Relaxed crystal structures

Pd3Tl (P63/mmc), relaxed in LDA:
{"group": "P6_3/mmc", "cell": {"a": 5.648, "c": 4.542}, "sites": [["Pd", "6h", 0.8365, 0.673, 0.25], ["Tl", "2c", "1/3", "2/3", 0.25]]}
